Relaxed crystal structures

PbSi2O5 (Pnma), relaxed in r2SCAN:
{"group": "Pnma", "cell": {"a": 13.28, "b": 7.563, "c": 4.655}, "sites": [["Pb", "4c", 0.4498, 0.75, 0.3536], ["Si", "8d", 0.3171, 0.0467, 0.8455], ["O", "4c", 0.3406, 0.25, 0.9405], ["O", "8d", 0.2832, -0.0558, 0.1397], ["O", "8d", 0.4129, -0.0416, 0.7028]]}

PbSi2O5 (P21/c), relaxed in r2SCAN:
{"group": "P2_1/c", "cell": {"a": 7.535, "b": 4.752, "c": 14.459, "beta": 102.54}, "sites": [["Pb", "4e", 0.7892, 0.2828, 0.4557], ["Si", "4e", 0.0768, 0.5968, 0.3107], ["Si", "4e", 0.4845, 0.747, 0.3125], ["O", "4e", 0.2808, 0.7258, 0.3331], ["O", "4e", 0.9379, -0.1469, 0.2694], ["O", "4e", 0.5156, 0.0751, 0.2857], ["O", "4e", 1.036, 0.4818, 0.4085], ["O", "4e", 0.6331, 0.6587, 0.4033]]}

NaV2O5 (Pnma), relaxed in r2SCAN:
{"group": "Pnma", "cell": {"a": 9.715, "b": 3.616, "c": 11.894}, "sites": [["V", "4c", 0.3746, 0.25, 0.5007], ["V", "4c", 0.0653, 0.25, 0.5881], ["Na", "4c", 0.3442, 0.75, 0.7296], ["O", "4c", 0.2466, 0.25, 0.6155], ["O", "4c", 0.286, 0.25, 0.3875], ["O", "4c", 0.9856, 0.25, 0.7074], ["O", "4c", 0.571, 0.25, 0.4629], ["O", "4c", 0.9364, 0.25, 0.4615]]}

SnSi2O5 (P21/c), relaxed in r2SCAN:
{"group": "P2_1/c", "cell": {"a": 7.568, "b": 4.95, "c": 14.345, "beta": 105.25}, "sites": [["Sn", "4e", 0.8192, 0.2695, 0.4673], ["Si", "4e", 0.0806, 0.4762, 0.3106], ["Si", "4e", 0.4887, 0.6275, 0.312], ["O", "4e", 0.2871, 0.5847, 0.3305], ["O", "4e", 0.9427, 0.676, 0.2354], ["O", "4e", 0.4992, -0.06, 0.2792], ["O", "4e", 0.033, 0.472, 0.4146], ["O", "4e", 0.6451, 0.5693, 0.4083]]}

KV2O5 (P21/c), relaxed in r2SCAN:
{"group": "P2_1/c", "cell": {"a": 6.478, "b": 10.006, "c": 8.023, "beta": 89.98}, "sites": [["K", "4e", 0.6037, 0.1748, 0.2095], ["V", "4e", 0.0746, 0.9848, 0.1832], ["V", "4e", 0.1182, 0.2099, 0.4997], ["O", "4e", 0.0038, 0.1225, 0.017], ["O", "4e", 0.9987, 0.1128, 0.3529], ["O", "4e", 0.0789, 0.1413, 0.6942], ["O", "4e", 0.3194, 0.9599, 0.1976], ["O", "4e", 0.3662, 0.2196, 0.4706]]}

KV2O5 (C2/m), relaxed in r2SCAN:
{"group": "C2/m", "cell": {"a": 16.66, "b": 3.659, "c": 9.976, "beta": 127.2}, "sites": [["K", "2a", 0, 0, 0], ["K", "2d", 0, 0.5, 0.5], ["V", "4i", 0.2462, 0, 0.6173], ["V", "4i", 0.3231, 0, 1.002], ["O", "4i", 0.3425, 0, 0.8424], ["O", "4i", 0.1399, 0, 0.5881], ["O", "4i", 0.4368, 0, 0.1739], ["O", "4i", 0.227, 0, 0.4046], ["O", "4i", 0.221, 0, 0.0396]]}

NaV2O5 (C2/m), relaxed in r2SCAN:
{"group": "C2/m", "cell": {"a": 15.503, "b": 3.621, "c": 9.853, "beta": 132.07}, "sites": [["Na", "2a", 0, 0, 0], ["Na", "2d", 0, 0.5, 0.5], ["V", "4i", 0.2501, 0, 0.6235], ["V", "4i", 0.3366, 0, 0.0226], ["O", "4i", 0.3656, 0, 0.8733], ["O", "4i", 0.1322, 0, 0.5877], ["O", "4i", 0.4633, 0, 0.2239], ["O", "4i", 0.2165, 0, 0.393], ["O", "4i", 0.2152, 0, 0.0329]]}

NaV2O5 (P-1), relaxed in r2SCAN:
{"group": "P-1", "cell": {"a": 7.948, "b": 7.236, "c": 9.82, "alpha": 90.02, "beta": 130.17, "gamma": 103.15}, "sites": [["Na", "2i", 0.0353, 0.2598, 0.0741], ["Na", "1b", 0, 0, 0.5], ["Na", "1g", 0, 0.5, 0.5], ["V", "2i", 0.4961, 0.3736, 0.6224], ["V", "2i", 0.5022, 0.8757, 0.6247], ["V", "2i", 0.6699, 0.4158, 0.0191], ["V", "2i", 0.6757, 0.9205, 0.0238], ["O", "2i", 0.7298, 0.4289, 0.8719], ["O", "2i", 0.7302, 0.9355, 0.8716], ["O", "2i", 0.2641, 0.3203, 0.5921], ["O", "2i", 0.2651, 0.8121, 0.5869], ["O", "2i", 0.92, 0.4651, 0.2195], ["O", "2i", 0.9282, 0.9977, 0.2226], ["O", "2i", 0.4237, 0.3573, 0.3886], ["O", "2i", 0.4452, 0.8606, 0.3993], ["O", "2i", 0.422, 0.3555, 0.0252], ["O", "2i", 0.438, 0.86, 0.0395]]}

KV2O5 (Pmmn), relaxed in PBEsol:
{"group": "Pmmn", "origin": 2, "cell": {"a": 3.631, "b": 11.128, "c": 5.629}, "sites": [["K", "2a", 0.25, 0.25, 0.113], ["V", "4e", 0.25, 0.598, 0.4052], ["O", "2b", 0.25, 0.75, 0.5178], ["O", "4e", 0.25, 0.072, 0.4971], ["O", "4e", 0.25, 0.6106, 0.1208]]}

KV2O5 (P21/m), relaxed in PBEsol:
{"group": "P2_1/m", "cell": {"a": 7.26, "b": 3.668, "c": 10.232, "beta": 84.78}, "sites": [["K", "2e", 0.5434, 0.75, 0.8077], ["V", "2e", 0.971, 0.25, 0.6177], ["V", "2e", 0.1229, 0.25, 0.9142], ["O", "2e", 0.1306, 0.25, 0.7401], ["O", "2e", 0.7624, 0.25, 0.6905], ["O", "2e", 0.3375, 0.25, -0.0508], ["O", "2e", 0.9821, 0.25, 0.428], ["O", "2e", 0.9533, 0.25, 0.0712]]}

NaV2O5 (P21/m), relaxed in PBEsol:
{"group": "P2_1/m", "cell": {"a": 7.071, "b": 3.609, "c": 10.041, "beta": 76.67}, "sites": [["Na", "2e", 0.5846, 0.75, 0.8426], ["V", "2e", 0.9828, 0.25, 0.6241], ["V", "2e", 0.1398, 0.25, 0.9037], ["O", "2e", 0.1588, 0.25, 0.7248], ["O", "2e", 0.7701, 0.25, 0.7303], ["O", "2e", 0.3609, 0.25, 0.9295], ["O", "2e", 0.97, 0.25, 0.4318], ["O", "2e", 0.9468, 0.25, 0.076]]}
